Relaxed surfaces of CuPS (Pnma)

Miller indices refer to the conventional cell with roughly a = 11.1 Å, b = 3.6 Å, c = 5.3 Å. A slab's termination, or an adsorbate's site, needn't be the most stable one. Unless it was free, the lattice is the bulk crystal's, which may come from another functional.

A (100) slab (4 Cu, 4 P and 4 S atoms), relaxed in r2SCAN:
12
Lattice="3.5467 0 0 0 5.2829 0 0 0 23.3125" pbc="T T F"
S 0.887 1.585 6.982
Cu 2.66 2.9 7.488
P 2.66 4.622 8.811
P 0.887 0.815 8.935
Cu 0.887 2.221 10.637
S 2.66 3.708 10.717
S 0.887 1.066 12.595
Cu 2.66 4.862 12.676
P 2.66 3.456 14.378
P 0.887 1.981 14.501
Cu 0.887 0.258 15.824
S 2.66 4.227 16.33

A (111) slab (16 Cu, 16 P and 16 S atoms), relaxed in r2SCAN with the first 17 atoms held:
48
Lattice="6.363 0 0 1.9769 11.4633 0 0 0 25.6486" pbc="T T F"
P 5.476 9.573 10.902
Cu 5.506 1.87 11.086
S 2.086 11.28 11.211
S 3.291 1.659 11.701
P 2.524 3.631 11.693
P 6.68 3.294 12.28
S 5.914 5.266 12.272
S 2.732 7.108 12.762
Cu 3.698 5.055 12.887
P 5.706 8.816 13.071
Cu 6.88 6.986 13.4
Cu 2.325 10.646 13.419
P 3.499 8.816 13.748
Cu 3.529 1.113 13.932
S 6.472 10.523 14.057
S 1.314 0.902 14.547
P 0.548 2.874 14.539
S 6.804 8.78 6.945
P 3.238 10.348 7.288
Cu 4.81 8.885 7.882
P 7.556 10.307 8.088
Cu 4.351 0.662 8.24
S 2.155 0.558 8.275
Cu 1.153 2.485 8.685
P 4.447 4.489 8.773
S 5.333 2.54 8.852
S 1.572 6.006 9.276
P 2.412 4.099 9.466
S 4.677 7.876 9.899
Cu 5.766 5.837 10.015
P 7.674 9.54 10.25
Cu 2.458 7.667 10.54
Cu 4.296 11.436 10.518
P 4.722 2.526 15.058
S 3.89 4.479 15.13
S 7.13 6.385 15.665
Cu 4.924 6.324 15.801
Cu 1.682 4.288 15.867
P 3.643 8.118 15.916
Cu 6.628 9.897 16.294
P 1.567 8.091 16.645
Cu 1.495 0.362 16.818
S 4.437 9.719 16.987
P 4.86 2.044 17.274
S 5.639 0.126 17.476
Cu 6.504 3.303 17.839
P 2.782 1.837 17.935
S 2.19 3.855 18.109
